Relaxed surfaces of YVO4 (I41/a)

Miller indices refer to the conventional cell with roughly a = 5.0 Å, c = 11.2 Å. A slab's termination, or an adsorbate's site, needn't be the most stable one. Unless it was free, the lattice is the bulk crystal's, which may come from another functional.

A (123) slab (48 O, 12 V and 12 Y atoms), relaxed in r2SCAN:
72
Lattice="6.6347 0 0 -1.9051 11.0802 0 0 0 27.5375" pbc="T T F"
O 0.335 1.928 6.901
O 1.824 6.621 8.18
V -0.07 1.337 8.321
O 4.566 10.625 8.314
O 4.874 1.561 8.808
O 4.984 6.623 8.935
Y 2.308 10.594 9.027
O 3.129 8.622 9.422
Y -1.293 8.789 9.377
V 2.081 7.185 9.644
O 0.714 2.136 9.675
O 0.319 4.959 9.755
O 0.238 10.637 9.942
V 5.417 5.484 10.105
O 4.415 4.029 10.259
O 0.622 7.956 10.255
Y 2.092 3.8 10.625
O 2.651 6 10.81
O 3.034 10.908 11.024
Y 5.436 2.176 11.103
O 3.081 1.73 11.291
V 2.088 0.35 11.522
O 5.405 6.365 11.642
O -1.54 9.225 11.555
O 0.226 3.742 12.08
O 0.611 0.935 12.161
V 3.562 9.722 12.173
O 2.6 8.319 12.343
Y 0.245 7.986 12.55
O 0.787 10.308 12.687
O 2.972 3.993 12.795
Y 3.544 6.26 12.997
O 1.2 6.008 13.301
O 5.039 2.304 13.425
V 0.225 4.615 13.551
O 3.55 10.546 13.66
O 4.923 8.023 13.877
V 3.518 2.873 13.986
O 5.339 5.184 14.113
O 2.543 1.481 14.236
Y 0.2 1.229 14.54
O 0.772 3.495 14.743
O 1.052 8.261 14.851
Y 1.594 10.582 14.987
O -0.762 10.249 15.194
O 3.133 6.553 15.376
V 4.911 8.846 15.365
O 3.518 3.747 15.457
O 4.973 1.123 15.896
V 1.656 7.139 16.015
O 3.378 9.343 15.982
O 0.662 5.758 16.247
Y 4.943 5.312 16.435
O -1.196 7.66 16.513
O 1.092 1.489 16.727
Y 1.652 3.688 16.912
O 5.964 3.459 17.279
O 1.217 10.613 17.283
V 4.962 2.004 17.433
O 1.601 7.932 17.595
O 3.425 2.529 17.782
V 1.663 0.303 17.894
O 3.03 5.353 17.862
O -1.291 9.946 18.116
Y 3.132 9.779 18.161
Y -0.47 7.975 18.511
O 5.394 0.865 18.602
O 5.504 5.927 18.729
V 3.814 6.151 19.217
O 3.908 7.943 19.223
O 1.919 0.867 19.358
O 3.409 5.561 20.636

A (111) slab (56 O, 14 V and 14 Y atoms), relaxed in r2SCAN:
84
Lattice="7.1106 0 0 -3.5553 11.754 0 0 0 29.5564" pbc="T T F"
O -0.588 7.457 7.803
O -2.569 8.713 8.994
O 1.477 6.181 9.133
V -0.983 8.06 9.219
O -0.456 4.201 9.417
O 6.444 0.919 9.498
Y 2.519 8.101 9.545
O 0.494 9.04 9.804
O 2.411 3.801 9.999
V 0.973 4.852 10.041
Y 4.606 4.733 10.258
O -1.297 6.708 10.35
O 4.672 2.537 10.719
O -2.095 11.511 10.842
V 6.16 1.574 10.919
Y 2.535 1.77 11.073
O 3.179 6.504 11.088
O 2.991 9.553 11.15
O 0.498 2.397 11.573
O 0.604 5.246 11.717
V -2.63 10.229 11.781
O -1.267 9.168 11.885
Y 0.868 10.112 11.862
O 5.686 0.304 12.027
O 4.882 4.981 12.455
O 1.293 7.916 12.48
Y -0.864 6.953 12.574
O 3.109 0.157 12.747
V 2.704 6.921 12.689
O 2.989 3.037 12.883
O 4.098 7.679 13.33
O -3.025 10.625 13.422
V 4.433 3.719 13.549
Y 0.839 3.764 13.468
O 5.82 2.727 13.589
O 2.309 5.649 13.771
O 1.279 10.347 14.132
O 1.24 1.524 14.248
Y 6.199 0.506 14.341
V 2.657 0.552 14.352
O -0.524 5.448 14.395
O -0.495 8.308 14.52
O 4.05 1.295 15.036
O 4.079 4.155 15.161
Y -2.643 9.097 15.216
V 0.899 9.052 15.205
O 2.316 8.08 15.308
O -1.279 11.01 15.424
O 1.246 3.954 15.785
V -0.878 5.885 16.008
O 4.846 6.876 15.967
Y 2.717 5.839 16.088
O 3.025 10.732 16.134
O -0.543 1.924 16.226
O 0.567 6.566 16.673
O 0.446 9.447 16.81
V 0.852 2.682 16.868
Y 4.419 2.651 16.983
O 2.262 1.687 17.076
O -1.326 4.623 17.101
O -2.131 9.299 17.53
O 4.822 0.435 17.671
Y -0.868 11.245 17.694
O 2.951 4.357 17.839
V 2.63 11.129 17.775
O 3.057 7.207 17.983
O 0.564 0.051 18.406
O 0.376 3.1 18.469
Y 1.021 7.834 18.483
V 4.506 8.03 18.638
O 2.095 9.847 18.714
O -1.117 7.066 18.837
O 4.852 2.895 19.206
Y -1.051 4.87 19.299
V 2.583 4.751 19.515
O 1.145 5.802 19.557
O 3.061 0.563 19.753
Y 1.036 1.502 20.012
O 4.011 5.402 20.139
O 4.222 8.684 20.059
V 4.538 1.543 20.337
O 2.078 3.422 20.423
O 6.124 0.89 20.562
O 4.144 2.146 21.753
